Relaxed structures: Pd3AuP8

One point defect at a time was put into Pd3AuP8: Au-on-Pd antisite; B interstitial. The perfect cell has 24 atoms. Its lattice was held, and the atoms relaxed.

Pd3AuP8 (R-3), relaxed in PBEsol:
{"group": "R-3", "cell": {"a": 8.116, "c": 9.993}, "sites": [["Au", "3b", 0, 0, 0.5], ["P", "6c", 0, 0, 0.1101], ["P", "18f", 0.0185, 0.2649, 0.3674], ["Pd", "9d", 0, 0.5, 0.5]]}

A neutral Au-on-Pd antisite in Pd3AuP8 (R-3), 24-atom cell, relaxed in r2SCAN:
24
Lattice="-8.1904 0 0 -4.0952 -7.0931 0 4.0952 -2.3644 6.7086" pbc="T T T"
P -5.261 -4.105 0.343
P -2.048 -2.516 0.311
P -5.013 -0.479 0.34
P -4.095 -7.043 1.081
Pd -6.143 -5.911 1.677
Pd -2.048 -5.911 1.677
Au -4.095 -2.364 1.677
Au 0 -2.364 1.677
P -8.19 -4.778 2.273
P -7.025 -7.717 3.012
P -3.177 -4.249 3.015
P -6.143 -2.213 3.043
P -2.003 -7.231 3.696
P -5.013 -5.208 3.693
P -1.198 -1.723 3.738
P 0 -4.728 4.456
Au -4.095 -7.093 5.031
Pd 0 -7.093 5.031
Pd -2.048 -3.547 5.031
Pd 2.048 -3.547 5.031
P -4.095 -2.365 5.607
P -2.897 -5.37 6.325
P -3.177 -8.978 6.37
P -6.187 -6.955 6.367

A neutral Au-on-Pd antisite in Pd3AuP8 (R-3), 24-atom cell, relaxed in PBEsol:
24
Lattice="-8.1164 0 0 -4.0582 -7.029 0 4.0582 -2.343 6.6622" pbc="T T T"
P -5.199 -4.08 0.344
P -2.029 -2.48 0.31
P -4.982 -0.48 0.34
P -4.058 -6.977 1.085
Pd -6.087 -5.858 1.666
Pd -2.029 -5.858 1.666
Au -4.058 -2.343 1.666
Au 0 -2.343 1.666
P -8.116 -4.738 2.246
P -6.976 -7.635 2.987
P -3.134 -4.206 2.991
P -6.087 -2.206 3.021
P -1.982 -7.147 3.675
P -4.983 -5.167 3.671
P -1.178 -1.715 3.716
P 0 -4.685 4.441
Au -4.058 -7.029 4.997
Pd 0 -7.029 4.997
Pd -2.029 -3.515 4.997
Pd 2.029 -3.515 4.997
P -4.058 -2.344 5.552
P -3.133 -8.891 6.323
P -6.134 -6.911 6.319
P -2.88 -5.314 6.277

A neutral B interstitial in Pd3AuP8 (R-3), 24-atom cell, relaxed in r2SCAN:
25
Lattice="-8.1904 0 0 -4.0952 -7.0931 0 4.0952 -2.3644 6.7086" pbc="T T T"
P -5.305 -4.008 0.251
P -2.04 -2.473 0.291
P -5.074 -0.424 0.27
P -4.114 -7.024 1.063
Pd -6.122 -5.816 1.451
Pd -8.21 -2.298 1.603
Au -4.155 -2.309 1.604
Pd -2.091 -5.867 1.66
P -8.252 -4.692 2.24
P -7.044 -7.758 2.96
P -3.305 -4.233 2.962
P -6.222 -2.173 2.956
B -7.003 -5.917 3.427
P -1.181 -1.702 3.642
P -2.052 -7.204 3.663
P -5.196 -5.227 3.77
P 0.004 -4.614 4.402
Au -4.143 -7.06 4.99
Pd -0.045 -7.062 5.032
Pd -2.156 -3.497 4.968
Pd 2.028 -3.432 5.014
P -4.134 -2.298 5.58
P -3.26 -8.924 6.285
P -2.992 -5.286 6.293
P -6.22 -6.92 6.374

A neutral B interstitial in Pd3AuP8 (R-3), 24-atom cell, relaxed in PBEsol:
25
Lattice="-8.1164 0 0 -4.0582 -7.029 0 4.0582 -2.343 6.6622" pbc="T T T"
P -5.248 -3.979 0.251
P -2.016 -2.439 0.282
P -5.051 -0.426 0.271
P -4.078 -6.962 1.076
Pd -6.074 -5.763 1.46
Pd -2.068 -5.81 1.648
Pd -8.134 -2.281 1.589
Au -4.114 -2.292 1.587
P -8.182 -4.64 2.212
P -6.976 -7.702 2.917
P -3.261 -4.19 2.937
P -6.166 -2.173 2.932
B -6.961 -5.876 3.425
P -2.027 -7.125 3.636
P -1.145 -1.702 3.619
P -5.159 -5.183 3.743
P -0.012 -4.554 4.4
Pd -2.134 -3.462 4.929
Au -4.099 -6.995 4.953
Pd -0.043 -6.99 4.987
Pd 2.009 -3.395 4.981
P -4.096 -2.272 5.531
P -2.979 -5.227 6.244
P -3.219 -8.837 6.25
P -6.164 -6.875 6.315
